Relaxed crystal structures

HfTaO3N (P21), relaxed in r2SCAN:
{"group": "P2_1", "cell": {"a": 5.043, "b": 5.09, "c": 5.279, "beta": 99.14}, "sites": [["Hf", "2a", 0.2181, 0, 0.0359], ["Ta", "2a", 0.2123, 0.5918, 0.5368], ["O", "2a", 0.0537, 0.292, 0.7713], ["O", "2a", 0.4258, 0.6969, 0.8947], ["O", "2a", 0.4415, 0.8439, 0.3979], ["N", "2a", 0.0519, 0.3044, 0.2906]]}

MnTaO2N (Cc), relaxed in r2SCAN:
{"group": "Cc", "cell": {"a": 9.137, "b": 5.328, "c": 5.702, "beta": 123.95}, "sites": [["Ta", "4a", 0, 0.2653, 0], ["Mn", "4a", 0.2943, 0.2386, 0.8435], ["N", "4a", 0.9265, 0.4566, 0.1951], ["O", "4a", 0.0492, 0.9366, 0.1893], ["O", "4a", 0.2475, 0.378, 0.2008]]}

Mn2TaVO6 (R3), relaxed in r2SCAN:
{"group": "R3", "cell": {"a": 5.244, "c": 13.883}, "sites": [["Ta", "3a", 0, 0, 0], ["V", "3a", 0, 0, 0.4996], ["Mn", "3a", 0, 0, 0.2767], ["Mn", "3a", 0, 0, 0.7842], ["O", "9b", 0.0514, 0.3416, 0.0719], ["O", "9b", 0.6522, 0.9447, 0.5728]]}

Mn2TaVO6 (Pc), relaxed in r2SCAN:
{"group": "Pc", "cell": {"a": 5.543, "b": 5.267, "c": 7.583, "beta": 94.06}, "sites": [["Ta", "2a", 0, 0.0016, 0], ["V", "2a", 0.4885, 0.5045, 0.4879], ["Mn", "2a", 0.4434, 0.0054, 0.2754], ["Mn", "2a", 0.904, 0.493, 0.7782], ["O", "2a", 0.7068, 0.1918, 0.9213], ["O", "2a", 0.8189, 0.6912, 0.0389], ["O", "2a", 0.0129, 0.1276, 0.24], ["O", "2a", 0.1925, 0.7015, 0.4169], ["O", "2a", 0.3168, 0.169, 0.5394], ["O", "2a", 0.5168, 0.6139, 0.739]]}

NiFe2TaO6 (P1), relaxed in r2SCAN:
{"group": "P1", "cell": {"a": 5.062, "b": 5.09, "c": 5.467, "alpha": 63.43, "beta": 88.76, "gamma": 60.4}, "sites": [["Ni", "1a", 0, 0, 0], ["Fe", "1a", 0.5225, 0.9679, 0.5153], ["Fe", "1a", 0.7824, 0.4349, 0.3883], ["Ta", "1a", 0.305, 0.397, 0.9121], ["O", "1a", 0.086, 0.5104, 0.1991], ["O", "1a", 0.2299, 0.86, 0.7125], ["O", "1a", 0.3986, 0.9041, 0.1906], ["O", "1a", 0.591, 0.209, 0.7049], ["O", "1a", 0.6963, 0.2034, 0.2071], ["O", "1a", 0.9271, 0.4911, 0.7149]]}

NiMn2TaO6 (P1), relaxed in r2SCAN:
{"group": "P1", "cell": {"a": 5.423, "b": 5.687, "c": 5.566, "alpha": 53.27, "beta": 56.12, "gamma": 56.34}, "sites": [["Ta", "1a", 0, 0, 0], ["Mn", "1a", 0.501, 0.5097, 0.5122], ["Ni", "1a", 0.3041, 0.3065, 0.3045], ["Mn", "1a", 0.8095, 0.7702, 0.7875], ["O", "1a", 0.7297, 0.0892, 0.3714], ["O", "1a", 0.1392, 0.3642, 0.7268], ["O", "1a", 0.3797, 0.7203, 0.1303], ["O", "1a", 0.1981, 0.9067, 0.6239], ["O", "1a", 0.8807, 0.6084, 0.2341], ["O", "1a", 0.6025, 0.2536, 0.8863]]}

CoMn2TaO6 (P1), relaxed in r2SCAN:
{"group": "P1", "cell": {"a": 5.443, "b": 5.639, "c": 5.571, "alpha": 53.9, "beta": 56.4, "gamma": 56.67}, "sites": [["Ta", "1a", 0, 0, 0], ["Mn", "1a", 0.4976, 0.5065, 0.5098], ["Co", "1a", 0.2929, 0.2977, 0.2879], ["Mn", "1a", 0.8001, 0.7815, 0.7858], ["O", "1a", 0.7253, 0.0838, 0.3716], ["O", "1a", 0.1265, 0.3676, 0.7272], ["O", "1a", 0.3772, 0.718, 0.1233], ["O", "1a", 0.1934, 0.9033, 0.6223], ["O", "1a", 0.8792, 0.6058, 0.2223], ["O", "1a", 0.6035, 0.2387, 0.8843]]}

Mn2CrTaO6 (R3), relaxed in r2SCAN:
{"group": "R3", "cell": {"a": 5.228, "c": 13.744}, "sites": [["Ta", "3a", 0, 0, 0], ["Cr", "3a", 0, 0, 0.4979], ["Mn", "3a", 0, 0, 0.2752], ["Mn", "3a", 0, 0, 0.783], ["O", "9b", 0.0545, 0.3433, 0.0739], ["O", "9b", 0.6554, 0.9438, 0.5737]]}

Mn4Ta2O9 (Cc), relaxed in r2SCAN:
{"group": "Cc", "cell": {"a": 9.899, "b": 5.3, "c": 13.185, "beta": 92.93}, "sites": [["Mn", "4a", 0, -0.0061, 0], ["Ta", "4a", 0.6574, 0.0158, 0.3413], ["Ta", "4a", 0.3205, -0.0087, 0.6661], ["Mn", "4a", 0.3725, -0.0144, 0.9094], ["Mn", "4a", 0.0292, 0.0121, 0.2395], ["Mn", "4a", 0.7044, 0.0002, 0.5741], ["O", "4a", 0.1444, 0.1325, 0.1069], ["O", "4a", 0.0307, 0.2029, 0.8693], ["O", "4a", 0.0772, 0.6476, 0.9592], ["O", "4a", 0.8026, 0.1427, 0.4241], ["O", "4a", 0.7032, 0.1973, 0.2151], ["O", "4a", 0.7377, 0.688, 0.2988], ["O", "4a", 0.4685, 0.1158, 0.7607], ["O", "4a", 0.3572, 0.1877, 0.5501], ["O", "4a", 0.406, 0.6841, 0.634]]}

NiMn2TaO6 (P1), relaxed in r2SCAN:
{"group": "P1", "cell": {"a": 5.251, "b": 7.371, "c": 5.046, "alpha": 47.36, "beta": 60.25, "gamma": 48.87}, "sites": [["Ni", "1a", 0.389, 0.9151, 0.3895], ["Mn", "1a", 0.4426, 0.367, 0.4204], ["Mn", "1a", 0.9781, 0.523, 0.9892], ["Ta", "1a", 0, 0, 0], ["O", "1a", 0.1493, 0.2305, 0.8999], ["O", "1a", 0.1574, 0.7233, 0.511], ["O", "1a", 0.4692, 0.7288, 0.8954], ["O", "1a", 0.5397, 0.1902, 0.1811], ["O", "1a", 0.86, 0.7424, 0.1439], ["O", "1a", 0.909, 0.2302, 0.4966]]}

CuFe2TaO6 (R3), relaxed in r2SCAN:
{"group": "R3", "cell": {"a": 5.136, "c": 14.083}, "sites": [["Cu", "3a", 0, 0, 0], ["Fe", "3a", 0, 0, 0.2488], ["Fe", "3a", 0, 0, 0.5451], ["Ta", "3a", 0, 0, 0.7518], ["O", "9b", 0.0035, 0.3496, 0.4882], ["O", "9b", 0.0574, 0.6994, 0.3168]]}

Fe2TaVO6 (R3), relaxed in r2SCAN:
{"group": "R3", "cell": {"a": 5.195, "c": 13.67}, "sites": [["Ta", "3a", 0, 0, 0], ["V", "3a", 0, 0, 0.4979], ["Fe", "3a", 0, 0, 0.3012], ["Fe", "3a", 0, 0, 0.8036], ["O", "9b", 0.0286, 0.3396, 0.0716], ["O", "9b", 0.6497, 0.9703, 0.5733]]}

CoMn2TaO6 (P1), relaxed in r2SCAN:
{"group": "P1", "cell": {"a": 5.691, "b": 5.514, "c": 5.579, "alpha": 55.45, "beta": 53.7, "gamma": 56.12}, "sites": [["Ta", "1a", 0.15, 0.15, 0.15], ["Mn", "1a", 0.8487, 0.8388, 0.86], ["Mn", "1a", 0.3567, 0.3503, 0.3663], ["Co", "1a", 0.6405, 0.6366, 0.6379], ["O", "1a", 0.2558, 0.5235, 0.9635], ["O", "1a", 0.5526, 0.9318, 0.2409], ["O", "1a", 0.9343, 0.2216, 0.5764], ["O", "1a", 0.4094, 0.0287, 0.788], ["O", "1a", 0.0374, 0.7667, 0.4604], ["O", "1a", 0.7794, 0.4298, 0.0685]]}

CoMn2TaO6 (Ibca), relaxed in r2SCAN:
{"group": "Ibca", "cell": {"a": 9.668, "b": 9.538, "c": 9.8}, "sites": [["Ta", "8b", 0.25, 0.25, 0.25], ["Mn", "8c", 0.9736, 0, 0.25], ["Mn", "8d", 0.25, 0.9656, 0], ["Co", "8e", 0, 0.25, 0.9602], ["O", "16f", 0.3727, 0.1861, 0.3944], ["O", "16f", 0.3888, 0.3865, 0.1712], ["O", "16f", 0.1568, 0.3961, 0.3669]]}
